Relaxed point defects in Ga2Hf5N3 (R-3m)

Each is one defect in a periodic cell, named by the atoms that it adds and removes. Nearby atoms may have rearranged, and its site needn't be the most stable one. Unless it was free, the lattice is the bulk crystal's, which may come from another functional.

B in place of one N atom (BGa18Hf45N26), relaxed in PBEsol:
90
Lattice="-3.173 3.6639 16.464 -7.9326 -4.5799 16.464 -1.5865 -0.916 32.928" pbc="T T T"
Hf -3.176 -1.834 6.98
Hf -1.586 0.919 6.981
N -1.586 -0.916 8.227
Ga -3.156 -1.822 11.708
Ga -1.586 0.896 11.707
Hf -4.759 -2.748 13.873
Hf -3.175 0.001 13.882
N -6.345 -3.664 15.167
N -4.76 -0.917 15.172
N -1.586 -0.916 15.174
N -3.172 1.833 15.172
Hf -3.173 -1.832 16.464
Hf -4.76 0.916 16.464
N -4.76 -2.748 17.754
N -3.172 0 17.756
Hf -6.348 -3.665 19.046
Hf -4.76 -0.914 19.047
Hf -3.174 1.834 19.047
Hf -1.587 -0.916 19.055
Ga -7.938 -4.583 21.232
Ga -6.329 -1.842 21.221
Ga -3.19 -1.842 21.22
Ga -4.757 0.922 21.232
Hf -6.341 -3.661 23.437
Hf -7.903 -0.933 23.421
Hf -4.759 -0.922 23.437
Hf -1.616 -0.933 23.421
Hf -3.17 1.83 23.445
N -7.924 -2.762 24.696
N -4.76 -2.748 24.701
N -6.33 0 24.696
N -3.19 0 24.696
Hf -6.349 -1.83 25.947
Hf -3.17 -1.83 25.948
Hf -7.937 -4.583 25.955
Hf -4.76 0.922 25.955
Ga -6.341 -3.661 28.16
Ga -7.93 -0.919 28.163
Ga -4.762 -0.922 28.16
Ga -1.589 -0.918 28.163
Ga -3.19 1.842 28.171
Hf -7.931 -4.579 30.346
Hf -9.52 -1.833 30.337
Hf -6.345 -1.834 30.345
Hf -3.175 -1.833 30.345
Hf -4.759 0.914 30.346
N -7.932 -2.747 31.637
N -4.76 -2.748 31.638
N -6.347 0 31.636
N -3.172 0 31.636
Hf -9.518 -3.663 32.93
Hf -6.346 -3.664 32.932
Hf -7.933 -0.917 32.926
Hf -4.76 -0.916 32.928
Hf -1.586 -0.916 32.924
N -7.933 -4.58 34.225
N -9.52 -1.832 34.219
N -6.347 -1.833 34.22
N -3.172 -1.832 34.218
N -4.759 0.917 34.22
Hf -7.932 -2.747 35.519
Hf -4.758 -2.747 35.511
Hf -6.344 -0.001 35.511
Hf -3.172 -0.002 35.511
Ga -9.522 -3.661 37.693
Ga -6.343 -3.662 37.693
Ga -7.933 -0.896 37.685
Ga -4.753 -0.917 37.696
Hf -7.932 -2.714 39.885
Hf -6.351 0.003 39.901
B -7.933 -4.58 41.16
N -9.527 -1.818 41.16
N -6.338 -1.818 41.16
N -4.768 0.902 41.16
Hf -9.549 -3.647 42.435
Hf -6.316 -3.647 42.435
Hf -7.933 -0.919 42.411
Hf -4.755 -0.919 42.419
Ga -7.934 -2.744 44.627
Ga -6.352 0.001 44.624
Hf -9.52 -3.664 46.801
Hf -7.933 -0.914 46.809
N -9.518 -1.832 48.101
Hf -11.105 -2.748 49.394
Hf -7.933 -2.748 49.39
N -9.52 -3.664 50.683
N -7.933 -0.916 50.684
Hf -9.518 -1.832 51.983
Ga -11.104 -2.752 54.157
Hf -11.106 -2.782 58.899
